Relaxed structures from a DFT study of CF3COOH adsorbed on fluorinated monoclinic HfO2(-111), with 18.3 F per nm²

They can include metastable forms and reference structures, such as a clean host or a free molecule. Learned potentials proposed many of the starting structures, and made any amorphous part.

A slab (C2F51HHf36O50), relaxed in r2SCAN+rVV10 with the first 48 atoms held:
140
Lattice="11.8704 0 0 -4.9449 11.0328 0 0 0 32" pbc="T T F"
F 9.338 1.95 5.002
F 3.736 5.632 5
F -1.868 9.308 5
F 0.893 5.012 5.549
F 6.496 1.331 5.55
F 7.156 8.689 5.55
F 2.478 2.905 5.79
F 8.741 6.584 5.793
F 3.136 10.257 5.793
F -0.059 2.375 5.91
F 6.208 6.051 5.912
F 0.603 9.726 5.913
F 7.902 3.656 6.112
F 2.297 7.333 6.113
F -3.308 11.009 6.113
F 10.588 0.273 6.436
F 4.982 3.952 6.436
F -0.624 7.63 6.437
O 4.238 0.622 6.831
Hf 9.644 2.478 6.787
O -1.368 4.301 6.831
Hf 4.039 6.155 6.787
O 4.898 7.978 6.832
Hf -1.566 9.832 6.787
Hf 6.326 0.195 7.047
Hf 0.721 3.875 7.045
Hf 6.986 7.552 7.046
Hf 3.796 2.488 7.232
Hf -1.809 6.166 7.234
Hf 4.457 9.844 7.234
F 8.348 0.873 7.5
F 2.743 4.551 7.499
F -2.862 8.229 7.502
Hf 0.484 0.349 7.714
Hf 6.749 4.027 7.713
Hf 1.143 7.705 7.713
F 1.806 2.053 7.871
O 5.873 2.157 7.941
F 8.072 5.729 7.873
O 0.267 5.835 7.941
F 2.467 9.407 7.875
O 6.533 9.512 7.942
O -0.677 2.062 8.205
O 5.588 5.74 8.205
O -0.017 9.419 8.206
O 8.494 3.226 8.455
O 2.889 6.904 8.455
O -2.716 10.583 8.455
O 3.813 2.917 9.165
O -1.793 6.59 9.187
O 4.474 10.264 9.175
O 6.605 0.201 9.479
O 0.991 3.886 9.482
O 7.275 7.566 9.512
O 0.217 0.247 9.817
O 6.476 3.93 9.815
O 0.868 7.607 9.821
Hf 5.509 1.969 10.085
Hf -0.111 5.659 10.122
Hf 6.153 9.336 10.113
O 4.203 0.424 10.247
Hf -0.296 2.313 10.278
O -1.396 4.095 10.281
Hf 5.981 6.002 10.303
O 4.866 7.779 10.267
Hf 0.373 9.672 10.294
O 9.627 1.685 10.506
Hf 8.523 3.461 10.503
O 4.038 5.364 10.545
Hf 2.926 7.146 10.514
O -1.58 9.042 10.539
Hf -2.672 10.832 10.499
Hf 8.363 0.127 10.729
Hf 2.746 3.809 10.703
Hf -2.836 7.467 10.751
O 1.747 1.857 10.982
O 8.033 5.518 10.99
O 2.43 9.203 10.98
O 7.238 1.896 11.333
O 1.649 5.58 11.334
O -3.96 9.261 11.373
O 4.427 2.847 11.626
O -1.182 6.511 11.702
O 5.117 10.244 11.657
O -0.295 2.508 12.344
O 6.042 6.315 12.349
O 0.42 9.982 12.327
O 2.611 0.063 12.598
O 8.881 3.663 12.587
O 3.275 7.387 12.625
O 2.373 3.609 12.831
F 6.408 3.754 12.914
O -3.227 7.27 12.914
F 0.813 7.439 12.917
O 3.02 10.985 12.863
Hf 1.472 1.771 13.076
Hf 7.749 5.426 13.07
Hf 2.134 9.128 13.061
F 0.161 0.021 13.173
F 5.483 1.239 13.318
F -0.045 4.851 13.322
F 6.131 8.683 13.419
Hf 4.429 3.277 13.566
Hf -3.587 9.261 13.605
Hf 7.514 1.937 13.733
Hf 1.995 5.583 13.724
Hf -1.097 6.959 13.706
O -1.543 8.863 13.749
Hf 5.041 10.652 13.668
O 4.09 5.166 13.86
O 9.577 1.525 13.958
Hf -1.416 3.306 13.981
Hf -0.744 10.691 14.041
Hf 4.883 7.018 14.071
F -2.302 5.364 14.248
F 3.235 1.806 14.375
F 3.832 9.148 14.385
F 0.341 2.228 14.691
F 6.649 5.839 14.7
F 0.96 9.445 14.675
F 8.275 3.432 14.903
F -2.815 10.667 14.908
F 5.765 2.889 15.005
F 0.439 6.445 14.968
F 2.854 6.973 14.966
F 7.355 0.777 15.227
F 1.959 4.375 15.208
F 7.844 8.355 15.207
F 5.971 10.479 15.33
F 4.546 0.144 15.83
F -1.132 3.879 15.837
O -1.73 7.268 15.829
F 5.213 7.5 15.862
H -1.783 4.975 16.702
C -2.139 6.861 16.911
O -2.187 5.649 17.331
F -2.452 9.114 17.539
C -2.68 7.875 17.948
F 7.883 7.689 18.106
F -2.07 7.683 19.12

A slab (C2F51HHf36O50), relaxed in r2SCAN+rVV10 with the first 48 atoms held:
140
Lattice="11.8704 0 0 -4.9449 11.0328 0 0 0 32" pbc="T T F"
F 9.338 1.95 5.002
F 3.736 5.632 5
F -1.868 9.308 5
F 0.893 5.012 5.549
F 6.496 1.331 5.55
F 7.156 8.689 5.55
F 2.478 2.905 5.79
F 8.741 6.584 5.793
F 3.136 10.257 5.793
F -0.059 2.375 5.91
F 6.208 6.051 5.912
F 0.603 9.726 5.913
F 7.902 3.656 6.112
F 2.297 7.333 6.113
F -3.308 11.009 6.113
F 10.588 0.273 6.436
F 4.982 3.952 6.436
F -0.624 7.63 6.437
O 4.238 0.622 6.831
Hf 9.644 2.478 6.787
O -1.368 4.301 6.831
Hf 4.039 6.155 6.787
O 4.898 7.978 6.832
Hf -1.566 9.832 6.787
Hf 6.326 0.195 7.047
Hf 0.721 3.875 7.045
Hf 6.986 7.552 7.046
Hf 3.796 2.488 7.232
Hf -1.809 6.166 7.234
Hf 4.457 9.844 7.234
F 8.348 0.873 7.5
F 2.743 4.551 7.499
F -2.862 8.229 7.502
Hf 0.484 0.349 7.714
Hf 6.749 4.027 7.713
Hf 1.143 7.705 7.713
F 1.806 2.053 7.871
O 5.873 2.157 7.941
F 8.072 5.729 7.873
O 0.267 5.835 7.941
F 2.467 9.407 7.875
O 6.533 9.512 7.942
O -0.677 2.062 8.205
O 5.588 5.74 8.205
O -0.017 9.419 8.206
O 8.494 3.226 8.455
O 2.889 6.904 8.455
O -2.716 10.583 8.455
O 3.813 2.917 9.165
O -1.793 6.59 9.187
O 4.473 10.264 9.175
O 6.604 0.201 9.479
O 0.99 3.886 9.482
O 7.275 7.566 9.512
O 0.216 0.246 9.817
O 6.476 3.93 9.815
O 0.868 7.607 9.821
Hf 5.508 1.969 10.085
Hf -0.112 5.659 10.123
Hf 6.153 9.336 10.113
O 4.203 0.424 10.247
Hf -0.296 2.313 10.278
O -1.396 4.094 10.282
Hf 5.981 6.002 10.303
O 4.865 7.779 10.267
Hf 0.373 9.672 10.294
O 9.627 1.684 10.506
Hf 8.523 3.46 10.503
O 4.037 5.364 10.545
Hf 2.926 7.146 10.515
O -1.58 9.042 10.539
Hf -2.673 10.832 10.498
Hf 8.363 0.127 10.729
Hf 2.746 3.809 10.703
Hf -2.836 7.466 10.751
O 1.747 1.857 10.982
O 8.033 5.518 10.99
O 2.43 9.203 10.98
O 7.238 1.896 11.333
O 1.649 5.58 11.335
O -3.96 9.261 11.373
O 4.427 2.847 11.627
O -1.182 6.511 11.703
O 5.117 10.243 11.656
O -0.295 2.508 12.344
O 6.041 6.314 12.349
O 0.419 9.981 12.328
O 2.611 0.063 12.598
O 8.88 3.662 12.588
O 3.275 7.387 12.626
O 2.373 3.608 12.832
F 6.408 3.753 12.915
O -3.227 7.27 12.914
F 0.812 7.438 12.919
O 3.019 10.985 12.863
Hf 1.472 1.77 13.076
Hf 7.748 5.426 13.07
Hf 2.134 9.128 13.062
F 0.16 0.021 13.169
F 5.483 1.238 13.318
F -0.045 4.851 13.323
F 6.13 8.681 13.417
Hf 4.429 3.276 13.566
Hf -3.588 9.261 13.604
Hf 7.514 1.936 13.734
Hf 1.993 5.583 13.726
Hf -1.098 6.959 13.708
Hf 5.04 10.652 13.667
O -1.544 8.862 13.752
O 4.089 5.165 13.862
O 9.577 1.524 13.959
Hf -1.416 3.304 13.979
Hf -0.744 10.69 14.041
Hf 4.882 7.018 14.071
F -2.303 5.362 14.248
F 3.235 1.806 14.376
F 3.832 9.149 14.386
F 0.341 2.226 14.691
F 6.649 5.839 14.7
F 0.96 9.445 14.675
F 8.276 3.43 14.905
F -2.818 10.668 14.908
F 5.765 2.888 15.006
F 0.437 6.445 14.971
F 2.852 6.973 14.966
F 7.354 0.776 15.227
F 1.957 4.375 15.209
F 7.84 8.354 15.205
F 5.975 10.477 15.327
F 4.544 0.142 15.831
F -1.13 3.877 15.836
O -1.739 7.263 15.832
F 5.212 7.499 15.862
H -1.793 4.968 16.694
C -2.16 6.851 16.906
O -2.207 5.637 17.321
F -2.499 9.098 17.543
C -2.725 7.855 17.94
F 7.837 7.657 18.076
F -2.132 7.661 19.121

A slab (C2F51HHf36O50), relaxed in r2SCAN+rVV10 with the first 48 atoms held:
140
Lattice="11.8704 0 0 -4.9449 11.0328 0 0 0 32" pbc="T T F"
F 9.338 1.95 5.002
F 3.736 5.632 5
F -1.868 9.308 5
F 0.893 5.012 5.549
F 6.496 1.331 5.55
F 7.156 8.689 5.55
F 2.478 2.905 5.79
F 8.741 6.584 5.793
F 3.136 10.257 5.793
F -0.059 2.375 5.91
F 6.208 6.051 5.912
F 0.603 9.726 5.913
F 7.902 3.656 6.112
F 2.297 7.333 6.113
F -3.308 11.009 6.113
F 10.588 0.273 6.436
F 4.982 3.952 6.436
F -0.624 7.63 6.437
O 4.238 0.622 6.831
Hf 9.644 2.478 6.787
O -1.368 4.301 6.831
Hf 4.039 6.155 6.787
O 4.898 7.978 6.832
Hf -1.566 9.832 6.787
Hf 6.326 0.195 7.047
Hf 0.721 3.875 7.045
Hf 6.986 7.552 7.046
Hf 3.796 2.488 7.232
Hf -1.809 6.166 7.234
Hf 4.457 9.844 7.234
F 8.348 0.873 7.5
F 2.743 4.551 7.499
F -2.862 8.229 7.502
Hf 0.484 0.349 7.714
Hf 6.749 4.027 7.713
Hf 1.143 7.705 7.713
F 1.806 2.053 7.871
O 5.873 2.157 7.941
F 8.072 5.729 7.873
O 0.267 5.835 7.941
F 2.467 9.407 7.875
O 6.533 9.512 7.942
O -0.677 2.062 8.205
O 5.588 5.74 8.205
O -0.017 9.419 8.206
O 8.494 3.226 8.455
O 2.889 6.904 8.455
O -2.716 10.583 8.455
O 3.813 2.917 9.165
O -1.793 6.591 9.186
O 4.474 10.264 9.175
O 6.605 0.201 9.479
O 0.991 3.886 9.482
O 7.275 7.566 9.512
O 0.217 0.247 9.817
O 6.476 3.93 9.815
O 0.869 7.607 9.821
Hf 5.509 1.969 10.085
Hf -0.111 5.659 10.122
Hf 6.153 9.336 10.113
O 4.203 0.424 10.247
Hf -0.295 2.313 10.279
O -1.396 4.095 10.281
Hf 5.982 6.002 10.303
O 4.866 7.779 10.267
Hf 0.373 9.672 10.294
O 9.627 1.685 10.506
Hf 8.523 3.461 10.503
O 4.038 5.364 10.545
Hf 2.927 7.146 10.514
O -1.579 9.042 10.539
Hf -2.672 10.832 10.499
Hf 8.364 0.127 10.729
Hf 2.746 3.809 10.703
Hf -2.836 7.467 10.751
O 1.748 1.858 10.982
O 8.033 5.518 10.99
O 2.431 9.203 10.98
O 7.239 1.897 11.333
O 1.65 5.581 11.334
O -3.959 9.261 11.373
O 4.427 2.847 11.626
O -1.182 6.511 11.701
O 5.118 10.243 11.657
O -0.295 2.509 12.345
O 6.043 6.315 12.35
O 0.421 9.982 12.327
O 2.611 0.064 12.598
O 8.882 3.664 12.588
O 3.276 7.387 12.626
O 2.374 3.609 12.831
F 6.409 3.754 12.914
O -3.226 7.27 12.914
F 0.813 7.44 12.916
O 3.02 10.986 12.863
Hf 1.473 1.772 13.076
Hf 7.75 5.427 13.07
Hf 2.135 9.129 13.061
F 0.162 0.022 13.171
F 5.484 1.24 13.318
F -0.045 4.851 13.321
F 6.132 8.682 13.42
Hf 4.43 3.277 13.566
Hf -3.587 9.261 13.606
Hf 7.515 1.937 13.734
Hf 1.996 5.584 13.724
Hf -1.096 6.96 13.705
O -1.543 8.863 13.747
Hf 5.042 10.653 13.668
O 4.091 5.166 13.86
O 9.579 1.525 13.958
Hf -1.416 3.306 13.982
Hf -0.743 10.691 14.04
Hf 4.884 7.018 14.072
F -2.301 5.365 14.25
F 3.235 1.806 14.375
F 3.833 9.149 14.385
F 0.342 2.227 14.691
F 6.649 5.838 14.7
F 0.96 9.443 14.674
F 8.278 3.432 14.904
F -2.814 10.668 14.908
F 5.767 2.889 15.006
F 0.44 6.445 14.968
F 2.854 6.973 14.966
F 7.355 0.777 15.227
F 1.959 4.375 15.207
F 7.847 8.354 15.208
F 5.974 10.478 15.329
F 4.547 0.143 15.829
F -1.127 3.881 15.837
O -1.725 7.273 15.828
F 5.214 7.5 15.863
H -1.752 4.986 16.712
C -2.109 6.871 16.92
O -2.141 5.661 17.349
F -2.425 9.126 17.539
C -2.638 7.889 17.959
F 7.928 7.694 18.139
F -2.009 7.709 19.123

A slab (C2F51HHf36O50), relaxed in r2SCAN+rVV10 with the first 48 atoms held:
140
Lattice="11.8704 0 0 -4.9449 11.0328 0 0 0 32" pbc="T T F"
F 9.338 1.95 5.002
F 3.736 5.632 5
F -1.868 9.308 5
F 0.893 5.012 5.549
F 6.496 1.331 5.55
F 7.156 8.689 5.55
F 2.478 2.905 5.79
F 8.741 6.584 5.793
F 3.136 10.257 5.793
F -0.059 2.375 5.91
F 6.208 6.051 5.912
F 0.603 9.726 5.913
F 7.902 3.656 6.112
F 2.297 7.333 6.113
F -3.308 11.009 6.113
F 10.588 0.273 6.436
F 4.982 3.952 6.436
F -0.624 7.63 6.437
O 4.238 0.622 6.831
Hf 9.644 2.478 6.787
O -1.368 4.301 6.831
Hf 4.039 6.155 6.787
O 4.898 7.978 6.832
Hf -1.566 9.832 6.787
Hf 6.326 0.195 7.047
Hf 0.721 3.875 7.045
Hf 6.986 7.552 7.046
Hf 3.796 2.488 7.232
Hf -1.809 6.166 7.234
Hf 4.457 9.844 7.234
F 8.348 0.873 7.5
F 2.743 4.551 7.499
F -2.862 8.229 7.502
Hf 0.484 0.349 7.714
Hf 6.749 4.027 7.713
Hf 1.143 7.705 7.713
F 1.806 2.053 7.871
O 5.873 2.157 7.941
F 8.072 5.729 7.873
O 0.267 5.835 7.941
F 2.467 9.407 7.875
O 6.533 9.512 7.942
O -0.677 2.062 8.205
O 5.588 5.74 8.205
O -0.017 9.419 8.206
O 8.494 3.226 8.455
O 2.889 6.904 8.455
O -2.716 10.583 8.455
O 3.797 2.908 9.174
O -1.804 6.561 9.202
O 4.47 10.227 9.179
O 6.603 0.199 9.473
O 0.971 3.91 9.506
O 7.288 7.549 9.54
O 0.21 0.23 9.813
O 6.466 3.911 9.807
O 0.867 7.605 9.821
Hf 5.47 1.985 10.112
Hf 6.184 9.311 10.089
O 4.214 0.415 10.244
Hf -0.133 5.666 10.159
Hf -0.308 2.307 10.292
O -1.412 4.086 10.33
Hf 5.978 5.969 10.302
O 4.892 7.763 10.305
Hf 0.364 9.663 10.272
O -1.587 9.05 10.415
O 9.591 1.654 10.476
Hf 8.518 3.441 10.487
O 4.007 5.362 10.476
Hf 2.926 7.138 10.507
Hf -2.665 10.839 10.514
Hf 8.338 0.099 10.696
Hf 2.738 3.816 10.721
Hf -2.813 7.479 10.788
O 1.717 1.875 10.94
O 8.025 5.457 11.004
O 2.424 9.202 10.995
O 7.19 1.87 11.363
O 1.636 5.611 11.376
O -3.949 9.276 11.387
O 5.139 10.238 11.643
O 4.437 2.892 11.672
O -1.193 6.548 11.753
O -0.37 2.397 12.34
O 0.433 9.937 12.349
O 5.917 6.002 12.36
O 2.788 0.301 12.573
O 8.808 3.524 12.603
O 3.337 7.415 12.577
O 2.311 3.608 12.83
O 8.432 7.16 12.831
O 3.087 10.959 12.856
F 0.759 7.473 13.039
O -1.837 8.937 13.04
F -4.699 11.004 13.032
Hf 1.446 1.774 13.052
Hf 7.693 5.291 13.086
Hf 2.172 9.075 13.095
F -0.093 4.694 13.246
F 6.109 8.433 13.215
F 6.338 3.592 13.328
F 5.383 1.282 13.536
Hf 7.619 1.864 13.606
Hf -3.759 9.085 13.637
Hf 5.153 10.602 13.574
Hf 4.263 3.226 13.686
Hf 1.783 5.555 13.777
Hf -1.313 7.142 13.763
Hf -0.769 10.481 13.941
O 3.882 5.148 13.973
Hf 4.797 6.899 14.005
O 9.63 1.401 14.08
Hf -1.429 3.279 14.081
F -2.319 5.385 14.232
F 3.954 9.17 14.374
F 2.985 1.881 14.537
F 0.292 2.1 14.697
F 6.657 5.936 14.7
F 1.316 9.951 14.665
F 2.556 7.154 14.826
F 8.317 3.405 14.88
F -2.763 10.421 14.852
F 0.104 6.286 14.974
F -0.615 8.674 15.023
F 6.51 9.922 14.987
F -3.008 7.826 15.073
F 7.185 1.174 15.326
F 1.753 4.362 15.254
F 5.086 3.154 15.496
F 5.028 7.401 15.821
O 4.449 0.242 15.918
F -1.132 3.775 15.876
H 5.282 2.264 16.716
C 4.958 0.444 17.017
O 5.358 1.575 17.452
F 1.275 9.594 17.584
F -0.863 9.502 17.941
C 0.209 10.289 17.985
F 0.4 10.7 19.232

A slab (C2F51HHf36O50), relaxed in r2SCAN+rVV10 with the first 48 atoms held:
140
Lattice="11.8704 0 0 -4.9449 11.0328 0 0 0 32" pbc="T T F"
F 9.338 1.95 5.002
F 3.736 5.632 5
F -1.868 9.308 5
F 0.893 5.012 5.549
F 6.496 1.331 5.55
F 7.156 8.689 5.55
F 2.478 2.905 5.79
F 8.741 6.584 5.793
F 3.136 10.257 5.793
F -0.059 2.375 5.91
F 6.208 6.051 5.912
F 0.603 9.726 5.913
F 7.902 3.656 6.112
F 2.297 7.333 6.113
F -3.308 11.009 6.113
F 10.588 0.273 6.436
F 4.982 3.952 6.436
F -0.624 7.63 6.437
O 4.238 0.622 6.831
Hf 9.644 2.478 6.787
O -1.368 4.301 6.831
Hf 4.039 6.155 6.787
O 4.898 7.978 6.832
Hf -1.566 9.832 6.787
Hf 6.326 0.195 7.047
Hf 0.721 3.875 7.045
Hf 6.986 7.552 7.046
Hf 3.796 2.488 7.232
Hf -1.809 6.166 7.234
Hf 4.457 9.844 7.234
F 8.348 0.873 7.5
F 2.743 4.551 7.499
F -2.862 8.229 7.502
Hf 0.484 0.349 7.714
Hf 6.749 4.027 7.713
Hf 1.143 7.705 7.713
F 1.806 2.053 7.871
O 5.873 2.157 7.941
F 8.072 5.729 7.873
O 0.267 5.835 7.941
F 2.467 9.407 7.875
O 6.533 9.512 7.942
O -0.677 2.062 8.205
O 5.588 5.74 8.205
O -0.017 9.419 8.206
O 8.494 3.226 8.455
O 2.889 6.904 8.455
O -2.716 10.583 8.455
O 3.811 2.91 9.172
O -1.793 6.592 9.17
O 4.471 10.27 9.174
O 6.604 0.202 9.485
O 0.997 3.878 9.479
O 7.259 7.559 9.474
O 0.211 0.252 9.816
O 6.477 3.927 9.816
O 0.87 7.605 9.814
Hf 5.506 1.972 10.09
Hf -0.102 5.649 10.089
Hf 6.163 9.327 10.087
O 4.213 0.42 10.273
Hf -0.292 2.311 10.299
O -1.396 4.097 10.261
Hf 5.971 5.989 10.291
O 4.87 7.774 10.266
Hf 0.369 9.665 10.301
O 9.632 1.684 10.539
Hf 8.532 3.471 10.516
O 4.025 5.36 10.531
Hf 2.923 7.145 10.51
O -1.578 9.041 10.535
Hf -2.68 10.827 10.514
Hf 8.343 0.128 10.722
Hf 2.737 3.807 10.717
Hf -2.867 7.489 10.711
O 1.764 1.849 10.99
O 8.018 5.536 10.981
O 2.42 9.2 10.99
O 7.248 1.902 11.341
O 1.639 5.578 11.331
O -3.968 9.259 11.327
O 4.437 2.867 11.64
O -1.177 6.54 11.636
O 5.088 10.21 11.644
O -0.251 2.57 12.349
O 5.991 6.229 12.35
O 0.397 9.9 12.357
O 2.648 0.043 12.609
O 8.926 3.758 12.603
O 3.318 7.394 12.602
O -3.238 7.306 12.847
F 0.166 0.057 12.924
O 2.37 3.62 12.858
F 6.445 3.731 12.947
F 0.831 7.398 12.933
O 3.018 10.956 12.862
Hf 1.49 1.757 13.089
Hf 7.758 5.447 13.078
Hf 2.147 9.101 13.091
F 5.494 1.212 13.313
F -0.116 4.897 13.309
F 6.16 8.563 13.32
Hf 4.45 3.281 13.576
Hf -1.162 6.957 13.575
Hf 5.103 10.637 13.575
Hf 7.521 1.888 13.765
Hf 1.907 5.569 13.767
Hf -3.682 9.259 13.759
O 9.605 1.48 13.878
Hf -1.41 3.301 14.038
O 4.005 5.151 13.97
Hf 4.851 6.97 14.017
O -1.598 8.825 13.974
Hf -0.749 10.652 14.043
F 3.252 1.829 14.377
F -2.373 5.523 14.387
F 3.929 9.157 14.375
F 0.322 2.104 14.69
F 6.602 5.809 14.686
F 0.997 9.469 14.697
F 8.356 3.351 14.919
F 2.704 7.068 14.9
F -2.88 10.74 14.912
F 5.787 2.859 15.012
F 0.178 6.536 15.007
F 6.472 10.22 14.992
F 7.371 0.736 15.25
F 8.007 8.103 15.242
F 1.757 4.419 15.255
F 4.531 0.167 15.814
F -1.042 3.896 15.789
F 5.137 7.441 15.853
F 10.03 1.2 16.586
H 4.907 8.759 17.093
O 4.762 9.717 17.223
C 10.701 0.766 17.686
F 0.017 1.351 17.697
C 5.897 10.26 17.655
O 6.897 9.696 17.983
F 10.009 1.157 18.757
